Relaxed structures: Pm-3m CoGa(110) on Pmmn Cu3Al(100)

6 cells of CoGa(110) on 3 of Cu3Al(100), with [1-11] along [010]; the film is strained by +3.8% and −2.9% in the plane and +0.0% along its normal. The learned potential PET-MAD placed the film on the substrate, for up to three pairs of terminations. DFT then relaxed up to 6 Å on each side of the interface, with the rest of the substrate held and the rest of the film rigid, and the same atoms of each slab alone.

The interface (18 Al, 36 Co, 54 Cu and 36 Ga atoms), relaxed in r2SCAN+rVV10:
144
Lattice="0 5.0961 0 -13.4946 0 0 0 0 35.84" pbc="T T F"
Al -9.737 2.546 6.567
Al -5.239 2.546 6.567
Al -0.74 2.546 6.567
Cu -11.986 1.272 6.659
Cu -7.488 1.272 6.659
Cu -2.99 1.272 6.659
Cu -11.99 3.82 6.66
Cu -7.492 3.82 6.66
Cu -2.993 3.82 6.66
Cu -9.742 5.094 6.659
Cu -5.243 5.094 6.659
Cu -0.745 5.094 6.659
Al -12.76 0 8.723
Al -8.262 0 8.723
Al -3.764 0 8.723
Cu -10.516 1.283 8.733
Cu -6.018 1.283 8.733
Cu -1.52 1.283 8.733
Cu -12.774 2.546 8.737
Cu -8.276 2.546 8.737
Cu -3.778 2.546 8.737
Cu -10.518 3.812 8.731
Cu -6.02 3.812 8.731
Cu -1.522 3.812 8.731
Cu -11.991 1.27 10.803
Cu -7.493 1.27 10.803
Cu -2.995 1.27 10.803
Al -9.751 2.549 10.805
Al -5.253 2.549 10.805
Al -0.755 2.549 10.805
Cu -11.991 3.824 10.803
Cu -7.492 3.824 10.803
Cu -2.994 3.824 10.803
Cu -9.747 5.095 10.8
Cu -5.249 5.095 10.8
Cu -0.75 5.095 10.8
Al -12.761 0.011 12.873
Al -8.275 0.01 12.93
Cu -10.516 1.286 12.897
Cu -6.042 1.277 12.899
Cu -1.541 1.279 12.851
Cu -3.782 2.544 12.866
Cu -12.749 2.551 12.869
Cu -8.259 2.555 12.902
Cu -10.513 3.832 12.895
Cu -6.046 3.819 12.897
Cu -1.536 3.809 12.853
Al -3.793 5.083 12.883
Cu -2.991 1.264 14.916
Al -0.729 2.535 14.914
Cu -11.976 3.84 14.945
Cu -2.98 3.794 14.935
Cu -0.765 5.088 14.881
Cu -9.743 0.021 15.034
Cu -5.259 0.002 14.984
Cu -11.964 1.293 14.977
Cu -7.482 1.29 15.042
Al -9.722 2.57 14.986
Al -5.238 2.555 14.966
Cu -7.48 3.846 15.037
Al -12.87 0.026 16.939
Cu -1.537 1.252 16.966
Cu -3.733 2.471 17.041
Cu -12.817 2.611 17.033
Cu -1.525 3.807 16.967
Al -3.692 5.051 16.95
Al -8.278 0.026 17.141
Cu -5.947 1.25 17.088
Cu -10.601 1.347 17.109
Cu -8.276 2.576 17.119
Cu -5.962 3.771 17.112
Cu -10.615 3.866 17.078
Co -2.736 0.849 19.135
Ga -0.418 1.748 19.117
Ga -2.667 3.41 19.131
Co -0.351 4.306 19.123
Ga -11.591 0.046 19.187
Ga -4.983 0.016 19.189
Co -9.361 0.885 19.223
Ga -7.155 1.75 19.195
Co -11.619 2.584 19.228
Co -4.946 2.571 19.232
Ga -9.408 3.408 19.187
Co -7.206 4.278 19.232
Ga -1.538 0.031 21.107
Ga -12.788 3.439 21.145
Ga -8.286 0.034 21.198
Co -12.789 0.888 21.175
Co -6.042 0.88 21.228
Ga -10.533 1.731 21.189
Ga -3.783 1.721 21.153
Co -8.286 2.582 21.232
Co -1.537 2.578 21.169
Ga -6.037 3.428 21.193
Co -10.527 4.28 21.221
Co -3.784 4.271 21.184
Ga -11.669 0.038 23.178
Ga -4.902 0.027 23.183
Co -9.414 0.882 23.193
Co -2.656 0.876 23.164
Ga -7.159 1.731 23.197
Ga -0.416 1.732 23.167
Co -11.668 2.586 23.178
Co -4.903 2.575 23.183
Ga -9.413 3.431 23.196
Ga -2.657 3.427 23.168
Co -7.157 4.279 23.192
Co -0.418 4.283 23.162
Ga -8.285 0.033 25.191
Ga -1.538 0.033 25.191
Co -12.783 0.881 25.168
Co -6.036 0.881 25.168
Ga -10.534 1.732 25.191
Ga -3.787 1.732 25.191
Co -8.285 2.58 25.168
Co -1.537 2.58 25.168
Ga -12.783 3.43 25.191
Ga -6.036 3.43 25.191
Co -10.534 4.279 25.168
Co -3.787 4.279 25.168
Co -9.411 0.88 27.15
Co -2.664 0.88 27.15
Co -11.66 2.579 27.15
Co -4.913 2.579 27.15
Co -7.162 4.277 27.15
Co -0.415 4.277 27.15
Ga -11.66 0.032 27.177
Ga -4.913 0.032 27.177
Ga -7.162 1.73 27.177
Ga -0.415 1.73 27.177
Ga -9.411 3.429 27.177
Ga -2.664 3.429 27.177
Co -12.781 0.884 29.063
Co -6.033 0.884 29.063
Co -8.282 2.583 29.063
Co -1.535 2.583 29.063
Co -10.532 4.281 29.063
Co -3.784 4.281 29.063
Ga -8.282 0.036 29.346
Ga -1.535 0.036 29.346
Ga -10.531 1.735 29.346
Ga -3.784 1.735 29.346
Ga -12.781 3.433 29.346
Ga -6.033 3.433 29.346

The strained slab of Pm-3m CoGa(110) alone (36 Co and 36 Ga atoms), relaxed in r2SCAN+rVV10:
72
Lattice="0 5.0961 0 -13.4946 0 0 0 0 24" pbc="T T F"
Ga -11.66 0.039 6.84
Ga -4.913 0.035 6.839
Ga -7.161 1.739 6.838
Ga -0.416 1.734 6.839
Ga -9.412 3.431 6.838
Ga -2.663 3.436 6.839
Co -9.408 0.881 7.122
Co -2.664 0.886 7.123
Co -11.662 2.585 7.122
Co -4.91 2.581 7.122
Co -7.164 4.286 7.122
Co -0.413 4.28 7.122
Ga -8.29 0.032 9.011
Ga -1.542 0.032 9.009
Co -12.787 0.88 9.038
Co -6.04 0.881 9.037
Ga -10.538 1.731 9.007
Ga -3.791 1.731 9.011
Co -8.289 2.579 9.037
Co -1.542 2.579 9.037
Ga -12.787 3.429 9.011
Ga -6.04 3.43 9.007
Co -10.538 4.278 9.036
Co -3.791 4.277 9.038
Ga -11.661 0.033 10.994
Ga -4.915 0.033 10.994
Co -9.412 0.882 11.019
Co -2.665 0.881 11.019
Ga -7.163 1.732 10.994
Ga -0.416 1.732 10.994
Co -11.661 2.579 11.019
Co -4.915 2.58 11.019
Ga -9.413 3.43 10.994
Ga -2.665 3.43 10.994
Co -7.163 4.278 11.019
Co -0.416 4.279 11.019
Ga -8.288 0.033 13.008
Ga -1.541 0.033 13.008
Co -12.786 0.881 12.985
Co -6.038 0.881 12.985
Ga -10.537 1.731 13.008
Ga -3.79 1.731 13.008
Co -8.287 2.579 12.985
Co -1.54 2.579 12.985
Ga -12.786 3.43 13.008
Ga -6.039 3.43 13.008
Co -10.537 4.278 12.985
Co -3.789 4.278 12.985
Ga -11.663 0.031 14.993
Ga -4.916 0.031 14.993
Co -9.414 0.879 14.966
Co -2.667 0.879 14.966
Ga -7.165 1.73 14.993
Ga -0.417 1.73 14.993
Co -11.663 2.578 14.966
Co -4.916 2.578 14.966
Ga -9.414 3.429 14.993
Ga -2.667 3.429 14.993
Co -7.165 4.277 14.966
Co -0.418 4.277 14.966
Co -12.783 0.883 16.879
Co -6.036 0.883 16.879
Co -8.285 2.582 16.879
Co -1.538 2.582 16.879
Co -10.534 4.281 16.879
Co -3.787 4.281 16.879
Ga -8.285 0.035 17.162
Ga -1.538 0.035 17.162
Ga -10.534 1.734 17.162
Ga -3.787 1.734 17.162
Ga -12.783 3.433 17.162
Ga -6.036 3.433 17.162
